Relaxed structures: Pm-3m KMgF3(110) on Ia-3 Gd2O3(110)

4 cells of KMgF3(110) on 1 of Gd2O3(110), with [1-1-2] along [1-1-1]; the film is strained by −4.1% and −4.1% in the plane and +3.0% along its normal. The learned potential PET-MAD placed the film on the substrate, for up to three pairs of terminations. DFT then relaxed up to 6 Å on each side of the interface, with the rest of the substrate held and the rest of the film rigid, and the same atoms of each slab alone.

The interface (84 F, 40 Gd, 28 K, 28 Mg and 60 O atoms), relaxed in r2SCAN+rVV10:
240
Lattice="9.281 0 0 -3.0936 8.7502 0 0 0 53.76" pbc="T T F"
O 3.855 2.333 7.426
O 0.876 4.303 7.36
Gd 4.344 0.209 7.56
O 6.716 5.975 7.591
O 2.48 7.079 7.64
Gd 1.564 2.264 7.734
Gd 4.66 6.597 7.749
O -0.645 2.017 7.932
Gd -1.237 4.229 7.896
O 2.286 0.023 7.961
Gd 1.751 5.41 9.054
O 5.322 0.85 9.342
O 4.087 5.288 9.331
Gd -1.749 7.345 9.344
O 5.312 7.934 9.267
Gd 4.469 3.035 9.435
O 2.132 3.162 9.635
O 6.683 3.417 9.566
O -0.466 5.474 9.579
Gd 7.563 1.28 9.666
O -0.739 8.64 10.979
O 2.097 6.539 11.058
Gd 4.433 6.73 11.104
O -0.471 2.337 11.236
Gd 4.632 0 11.329
Gd -1.538 4.38 11.318
O 6.663 6.421 11.378
Gd 1.75 2.035 11.543
O 6.93 0.077 11.636
O 4.095 2.215 11.552
Gd -1.353 7.519 12.917
O 6.676 3.268 12.989
O 4.104 5.64 13.002
O -0.489 5.319 13.083
Gd 7.928 1.368 13.155
O 2.084 3.5 13.227
Gd 1.741 5.743 13.155
O 0.856 0.821 13.321
O 0.856 7.937 13.308
Gd 4.447 3.418 13.393
O 3.95 8.743 14.73
Gd 7.54 4.512 14.812
O -2.355 6.801 14.824
O 3.833 1.873 14.955
Gd 1.547 2.188 15.049
Gd 4.641 6.563 15.049
O -0.739 2.502 15.144
O 2.355 6.324 15.274
Gd 1.741 8.613 15.287
O 5.331 4.383 15.369
Gd 7.928 0.957 16.706
O 2.238 3.554 16.778
O -0.856 5.189 16.791
O 1.01 0.875 16.872
Gd 4.447 3.007 16.944
Gd -1.741 7.382 16.944
O 0.489 7.807 17.016
O 5.699 1.107 17.11
O 5.177 7.485 17.097
Gd 1.353 5.606 17.181
O 5.448 4.3 18.519
O 8.271 2.14 18.613
Gd 1.353 2.325 18.601
O 2.605 6.7 18.744
Gd 4.641 0 18.838
Gd -1.547 4.375 18.838
O 3.582 2.05 18.933
Gd 4.835 6.426 19.076
O -2.083 6.61 19.063
O 0.739 4.45 19.158
Gd 4.837 3.149 20.501
O 1.018 1.267 20.58
O 0.478 7.644 20.567
O 5.7 0.94 20.676
Gd 7.929 1.368 20.703
Gd 1.747 5.743 20.74
O 5.175 7.883 20.788
O 7.053 3.571 20.879
O 3.949 5.205 20.888
Gd -1.762 7.804 20.936
O 0.886 4.346 22.348
Gd 4.439 0.122 22.405
O 3.808 2.399 22.376
O 6.909 6.28 22.531
Gd 1.547 2.189 22.671
Gd 4.595 6.556 22.68
O 2.316 6.867 22.726
O 8.544 1.901 22.821
Gd -1.37 4.255 22.887
O -0.865 8.745 22.969
O 3.985 5.127 24.215
Gd 1.712 5.243 24.277
O 5.28 0.783 24.408
O 6.664 3.286 24.386
Gd -1.732 7.395 24.387
Gd 7.405 1.161 24.537
Gd 4.425 3.001 24.466
O 5.363 7.887 24.46
O 2.072 3.015 24.746
O -0.528 5.574 24.657
F 1.909 6.08 26.5
K 4.428 6.304 26.479
F -1.209 8.204 26.529
F 8.218 1.688 26.589
F 5.009 3.84 26.602
K 7.558 4.173 26.656
K 1.393 1.9 27.22
K 1.225 8.329 27.731
F 5.834 1.66 27.794
F 5.741 8.178 27.843
F -0.381 6.092 27.933
F 2.784 3.94 27.971
Mg 1.339 5.191 28.111
Mg 7.527 0.812 28.166
Mg 4.482 3.03 28.194
Mg -1.829 7.35 28.156
F 3.596 1.758 29.293
F 0.499 3.978 29.318
F 6.681 6.21 29.436
F 3.54 8.425 29.392
F -1.048 8.452 29.443
F 8.277 1.816 29.525
F 2.001 6.279 29.48
F 5.19 3.962 29.612
Mg 2.853 0.798 30.866
F 1.328 1.901 30.92
Mg -0.225 2.986 30.861
K 2.851 4.08 30.92
Mg 5.955 5.163 30.904
K -0.259 6.24 30.93
F 4.393 6.253 30.944
Mg 2.853 7.349 30.878
F 1.297 8.447 30.899
K 5.972 1.873 30.984
F 7.516 4.077 30.983
K 5.939 8.429 30.956
F 3.65 1.901 32.3
F 8.293 1.884 32.345
F 0.563 4.086 32.309
F 2.076 6.272 32.339
F 6.728 6.279 32.334
F -1.007 8.452 32.327
F 3.63 8.459 32.323
F 5.186 4.088 32.373
Mg 7.5 0.793 33.78
K 1.313 1.887 33.78
F 5.953 1.887 33.78
Mg 4.407 2.981 33.78
F 2.86 4.075 33.78
K 7.5 4.075 33.78
Mg 1.313 5.168 33.78
F -0.234 6.262 33.78
K 4.407 6.262 33.78
Mg -1.781 7.356 33.78
K 1.313 8.45 33.78
F 5.954 8.45 33.78
F 3.633 1.887 35.219
F 8.274 1.887 35.219
F 0.54 4.075 35.219
F 5.18 4.075 35.219
F 2.086 6.262 35.219
F 6.727 6.262 35.219
F -1.007 8.45 35.219
F 3.633 8.45 35.219
Mg 2.86 0.793 36.658
F 1.313 1.887 36.658
K 5.953 1.887 36.658
Mg -0.234 2.981 36.658
K 2.86 4.075 36.658
F 7.5 4.075 36.658
Mg 5.954 5.168 36.658
K -0.234 6.262 36.658
F 4.407 6.262 36.658
Mg 2.86 7.356 36.658
F 1.313 8.45 36.658
K 5.954 8.45 36.658
F 3.633 1.887 38.097
F 8.274 1.887 38.097
F 0.54 4.075 38.097
F 5.18 4.075 38.097
F 2.086 6.262 38.097
F 6.727 6.262 38.097
F -1.007 8.45 38.097
F 3.633 8.45 38.097
Mg 7.5 0.793 39.537
K 1.313 1.887 39.537
F 5.953 1.887 39.537
Mg 4.407 2.981 39.537
F 2.86 4.075 39.537
K 7.5 4.075 39.537
Mg 1.313 5.168 39.537
F -0.234 6.262 39.537
K 4.407 6.262 39.537
Mg -1.781 7.356 39.537
K 1.313 8.45 39.537
F 5.954 8.45 39.537
F 3.633 1.887 40.976
F 8.274 1.887 40.976
F 0.54 4.075 40.976
F 5.18 4.075 40.976
F 2.086 6.262 40.976
F 6.727 6.262 40.976
F -1.007 8.45 40.976
F 3.633 8.45 40.976
Mg 2.859 0.791 42.431
F 1.314 1.887 42.419
K 5.939 1.865 42.392
Mg -0.234 2.979 42.431
K 2.845 4.052 42.392
F 7.501 4.075 42.419
Mg 5.953 5.166 42.431
K -0.249 6.24 42.392
F 4.407 6.262 42.419
Mg 2.859 7.354 42.431
F 1.313 8.45 42.419
K 5.939 8.427 42.392
F 8.226 1.823 43.772
F 5.133 4.01 43.772
F 2.039 6.198 43.772
F -1.055 8.385 43.772
F 3.59 1.827 43.955
F 0.496 4.014 43.955
F 6.683 6.202 43.955
F 3.59 8.389 43.955
Mg 7.534 0.84 45.262
Mg 4.44 3.027 45.262
Mg 1.347 5.215 45.262
Mg -1.747 7.402 45.262
F 5.804 1.676 45.441
F 2.711 3.863 45.441
F -0.383 6.051 45.441
F 5.804 8.238 45.441
K 1.248 1.798 45.46
K 7.435 3.985 45.46
K 4.342 6.173 45.46
K 1.248 8.361 45.46
F 8.306 1.938 46.553
F 5.212 4.126 46.553
F 2.119 6.313 46.553
F -0.975 8.501 46.553

The strained slab of Pm-3m KMgF3(110) alone (84 F, 28 K and 28 Mg atoms), relaxed in r2SCAN+rVV10:
140
Lattice="9.281 0 0 -3.0936 8.7502 0 0 0 33.6" pbc="T T F"
K 4.47 6.359 6.518
F 8.288 1.87 7.278
F 5.299 4.204 7.258
F 2.162 6.425 7.26
F -1.036 8.465 7.279
F 2.71 3.872 8.183
F 5.665 8.049 8.222
F 5.799 1.718 8.4
K 1.248 1.805 8.387
F -0.349 6.065 8.397
K 7.474 3.957 8.502
K 1.203 8.392 8.503
Mg 7.518 0.776 8.587
Mg 4.454 3.138 8.566
Mg 1.438 5.272 8.566
Mg -1.81 7.372 8.587
F 3.555 1.898 9.851
F 0.567 4.011 9.851
F 6.735 6.221 9.947
F 3.585 8.449 9.948
F 8.29 1.794 10.034
F -1.109 8.439 10.034
F 5.148 4.006 10.092
F 2.025 6.215 10.092
Mg 2.855 0.817 11.398
F 1.323 1.908 11.447
K 5.95 1.88 11.446
Mg -0.217 2.99 11.398
F 7.513 4.073 11.375
Mg 5.95 5.183 11.408
K -0.246 6.262 11.447
Mg 2.868 7.363 11.409
F 1.3 8.466 11.375
K 2.867 4.093 11.461
F 4.409 6.273 11.526
K 5.93 8.425 11.478
F 3.65 1.907 12.838
F 0.546 4.102 12.838
F 8.284 1.911 12.869
F 5.213 4.084 12.886
F 2.078 6.301 12.886
F 6.756 6.266 12.858
F -0.994 8.472 12.87
F 3.621 8.483 12.858
Mg 7.506 0.807 14.306
K 1.319 1.901 14.306
F 5.959 1.901 14.306
Mg 4.412 2.995 14.306
F 2.865 4.088 14.306
K 7.506 4.088 14.306
Mg 1.319 5.182 14.306
F -0.228 6.276 14.306
K 4.412 6.276 14.306
Mg -1.775 7.37 14.306
K 1.319 8.464 14.306
F 5.959 8.464 14.306
F 3.639 1.901 15.745
F 8.279 1.901 15.745
F 0.545 4.088 15.745
F 5.186 4.088 15.745
F 2.092 6.276 15.745
F 6.732 6.276 15.745
F -1.002 8.464 15.745
F 3.639 8.464 15.745
Mg 2.865 0.807 17.185
F 1.319 1.901 17.185
K 5.959 1.901 17.185
Mg -0.228 2.995 17.185
K 2.865 4.088 17.185
F 7.506 4.088 17.185
Mg 5.959 5.182 17.185
K -0.228 6.276 17.185
F 4.412 6.276 17.185
Mg 2.865 7.37 17.185
F 1.319 8.464 17.185
K 5.959 8.464 17.185
F 3.639 1.901 18.624
F 8.279 1.901 18.624
F 0.545 4.088 18.624
F 5.186 4.088 18.624
F 2.092 6.276 18.624
F 6.732 6.276 18.624
F -1.002 8.464 18.624
F 3.639 8.464 18.624
Mg 7.506 0.807 20.063
K 1.319 1.901 20.063
F 5.959 1.901 20.063
Mg 4.412 2.995 20.063
F 2.865 4.088 20.063
K 7.506 4.088 20.063
Mg 1.319 5.182 20.063
F -0.228 6.276 20.063
K 4.412 6.276 20.063
Mg -1.775 7.37 20.063
K 1.319 8.464 20.063
F 5.959 8.464 20.063
F 3.639 1.901 21.502
F 8.279 1.901 21.502
F 0.545 4.088 21.502
F 5.186 4.088 21.502
F 2.092 6.276 21.502
F 6.732 6.276 21.502
F -1.002 8.464 21.502
F 3.639 8.464 21.502
F 1.319 1.901 22.945
K 5.944 1.878 22.918
K 2.851 4.066 22.918
F 7.506 4.089 22.945
K -0.243 6.253 22.918
F 4.413 6.276 22.945
K 5.944 8.441 22.918
F 1.319 8.464 22.945
Mg 2.865 0.805 22.957
Mg -0.229 2.992 22.957
Mg 5.958 5.18 22.957
Mg 2.865 7.367 22.957
F 8.232 1.836 24.298
F 5.138 4.024 24.298
F 2.044 6.211 24.298
F -1.049 8.399 24.298
F 3.595 1.841 24.481
F 0.502 4.028 24.481
F 6.689 6.216 24.481
F 3.595 8.403 24.481
Mg 7.539 0.854 25.788
Mg 4.446 3.041 25.788
Mg 1.352 5.229 25.788
Mg -1.741 7.416 25.788
F 5.81 1.69 25.967
K 1.254 1.812 25.986
F 2.716 3.877 25.967
K 7.441 3.999 25.986
F -0.378 6.065 25.967
K 4.347 6.187 25.986
F 5.81 8.252 25.967
K 1.254 8.374 25.986
F 8.311 1.952 27.079
F 5.218 4.139 27.079
F 2.124 6.327 27.079
F -0.969 8.514 27.079

The interface (84 F, 40 Gd, 28 K, 28 Mg and 60 O atoms), relaxed in r2SCAN+rVV10:
240
Lattice="9.281 0 0 -3.0936 8.7502 0 0 0 53.76" pbc="T T F"
O 5.227 0.868 7.394
O 5.501 8.121 7.433
Gd 1.771 5.185 7.465
O 3.972 5.198 7.512
O -0.416 5.6 7.624
Gd 4.447 2.975 7.66
O 2.098 3.131 7.737
Gd -1.784 7.336 7.664
Gd 7.387 1.198 7.816
O 6.569 3.303 7.799
Gd 4.451 6.703 9.012
O -0.764 8.646 8.992
O 2.084 6.516 9.134
Gd -1.507 4.33 9.249
O -0.491 2.303 9.285
Gd 1.518 8.736 9.313
O 6.686 6.398 9.421
Gd 1.705 2.024 9.594
O 6.862 0.111 9.658
O 4.056 2.179 9.66
O 4.108 5.671 11.034
Gd -1.333 7.495 11.016
O 6.68 3.291 11.057
O -0.475 5.331 11.145
Gd 7.919 1.392 11.222
Gd 1.743 5.739 11.231
O 2.074 3.516 11.293
O 0.865 0.794 11.394
O 0.834 7.917 11.378
Gd 4.456 3.443 11.453
O 3.95 8.743 12.742
Gd 7.54 4.512 12.824
O -2.355 6.801 12.837
O 3.833 1.873 12.967
Gd 1.547 2.188 13.062
Gd 4.641 6.563 13.062
O -0.739 2.502 13.156
O 2.355 6.324 13.287
Gd 1.741 8.613 13.299
O 5.331 4.383 13.381
Gd 7.928 0.957 14.719
O 2.238 3.554 14.79
O -0.856 5.189 14.803
O 1.01 0.875 14.884
Gd 4.447 3.007 14.956
Gd -1.741 7.382 14.956
O 0.489 7.807 15.028
O 5.699 1.107 15.122
O 5.177 7.485 15.109
Gd 1.353 5.606 15.194
O 5.448 4.3 16.531
O 8.271 2.14 16.626
Gd 1.353 2.325 16.613
O 2.605 6.7 16.756
Gd 4.641 0 16.851
O 3.582 2.05 16.945
Gd -1.547 4.375 16.851
Gd 4.835 6.426 17.088
O -2.083 6.61 17.076
O 0.739 4.45 17.17
Gd 4.835 3.144 18.508
O 1.01 1.265 18.592
O 0.489 7.643 18.579
O 5.699 0.943 18.673
Gd 7.928 1.368 18.745
Gd 1.741 5.743 18.745
O 5.177 7.875 18.817
O 7.043 3.562 18.898
O 3.95 5.196 18.911
Gd -1.741 7.794 18.983
O 0.859 4.372 20.314
Gd 4.433 0.144 20.404
O 3.842 2.428 20.416
Gd 1.553 2.181 20.618
O 6.925 6.24 20.554
Gd 4.644 6.565 20.634
O 2.357 6.89 20.736
Gd -1.328 4.229 20.839
O 8.543 1.949 20.869
O -0.876 8.748 20.949
Gd 1.778 5.358 22.315
O 5.331 0.846 22.385
O 4.101 5.261 22.446
O 5.306 7.919 22.4
Gd 4.457 3.025 22.554
O 2.125 3.121 22.643
O 6.709 3.437 22.634
Gd -1.772 7.35 22.593
O -0.466 5.47 22.684
Gd 7.571 1.224 22.846
O -0.707 8.733 23.964
O 2.08 6.518 24.227
Gd 4.426 6.744 24.175
O -0.391 2.378 24.283
Gd -1.5 4.379 24.256
O 6.569 6.194 24.415
Gd 1.569 8.724 24.35
Gd 1.819 1.95 24.474
O 6.886 0.078 24.721
O 4.059 2.304 24.694
F 7.343 3.845 26.505
F 4.309 6.051 26.457
K 8.033 1.375 26.602
F 1.059 8.405 26.607
F 1.293 1.564 26.681
K 4.881 3.642 26.823
K 1.878 6.085 27.044
F 0.492 3.974 27.53
F 3.483 8.211 27.838
F 6.64 6.045 27.896
K -1.166 8.171 27.892
Mg -1.236 4.731 28.046
Mg 4.937 6.951 28.028
Mg 4.968 0.485 28.102
F 3.539 1.807 28.051
Mg 1.805 2.672 28.128
F -0.301 5.956 29.214
F 5.78 8.205 29.232
F 5.881 1.624 29.281
F 2.557 3.937 29.297
F 4.213 5.983 29.449
F 1.092 1.646 29.506
F 7.429 3.766 29.505
F 1.125 8.171 29.455
F -1.24 8.085 30.724
Mg 0.301 0.45 30.806
Mg 6.524 2.645 30.804
F 4.953 3.725 30.812
Mg 3.415 4.845 30.799
K 6.503 5.909 30.836
Mg 0.332 7.007 30.799
K 3.43 8.127 30.842
K 3.429 1.576 30.87
K 0.334 3.751 30.935
F 1.88 5.949 30.946
F 8.051 1.534 30.962
F 5.71 1.54 32.242
F 2.642 3.717 32.246
F -0.487 5.922 32.23
F 5.749 8.067 32.233
F 1.113 1.507 32.284
F 7.259 3.735 32.29
F 4.2 5.905 32.278
F 1.053 8.121 32.273
Mg 4.961 0.453 33.706
F 3.414 1.546 33.706
K 8.055 1.546 33.706
Mg 1.867 2.64 33.706
F 0.321 3.734 33.706
K 4.961 3.734 33.706
Mg -1.226 4.828 33.706
K 1.867 5.921 33.706
F 6.508 5.921 33.706
Mg 4.961 7.015 33.706
K -1.226 8.109 33.706
F 3.414 8.109 33.706
F 1.094 1.546 35.145
F 5.734 1.546 35.145
F 2.641 3.734 35.145
F 7.281 3.734 35.145
F -0.453 5.921 35.145
F 4.188 5.921 35.145
F 1.094 8.109 35.145
F 5.734 8.109 35.145
Mg 0.321 0.453 36.584
K 3.414 1.546 36.584
F 8.055 1.546 36.584
Mg 6.508 2.64 36.584
K 0.321 3.734 36.584
F 4.961 3.734 36.584
Mg 3.414 4.828 36.584
F 1.867 5.921 36.584
K 6.508 5.921 36.584
Mg 0.321 7.015 36.584
F -1.226 8.109 36.584
K 3.414 8.109 36.584
F 1.094 1.546 38.023
F 5.734 1.546 38.023
F 2.641 3.734 38.023
F 7.281 3.734 38.023
F -0.453 5.921 38.023
F 4.188 5.921 38.023
F 1.094 8.109 38.023
F 5.734 8.109 38.023
Mg 4.961 0.453 39.462
F 3.414 1.546 39.462
K 8.055 1.546 39.462
Mg 1.867 2.64 39.462
F 0.321 3.734 39.462
K 4.961 3.734 39.462
Mg -1.226 4.828 39.462
K 1.867 5.921 39.462
F 6.508 5.921 39.462
Mg 4.961 7.015 39.462
K -1.226 8.109 39.462
F 3.414 8.109 39.462
F 1.094 1.546 40.901
F 5.734 1.546 40.901
F 2.641 3.734 40.901
F 7.281 3.734 40.901
F -0.453 5.921 40.901
F 4.188 5.921 40.901
F 1.094 8.109 40.901
F 5.734 8.109 40.901
F 8.055 1.546 42.344
K 3.431 1.568 42.317
F 4.961 3.733 42.344
K 0.337 3.755 42.317
F 1.868 5.921 42.344
K 6.524 5.943 42.317
F -1.226 8.108 42.344
K 3.431 8.13 42.317
Mg 0.323 0.454 42.357
Mg 6.51 2.642 42.357
Mg 3.416 4.829 42.357
Mg 0.322 7.017 42.357
F 1.139 1.613 43.697
F 7.326 3.8 43.697
F 4.233 5.988 43.697
F 1.139 8.175 43.697
F 5.777 1.608 43.88
F 2.683 3.795 43.88
F -0.41 5.983 43.88
F 5.777 8.17 43.88
Mg 4.928 0.405 45.187
Mg 1.835 2.593 45.187
Mg -1.259 4.78 45.187
Mg 4.929 6.968 45.187
K 8.117 1.637 45.385
F 3.564 1.758 45.366
K 5.024 3.825 45.385
F 0.47 3.945 45.366
K 1.93 6.012 45.385
F 6.657 6.133 45.366
K -1.164 8.2 45.385
F 3.564 8.32 45.366
F 1.057 1.499 46.478
F 7.244 3.687 46.478
F 4.15 5.874 46.478
F 1.057 8.062 46.478
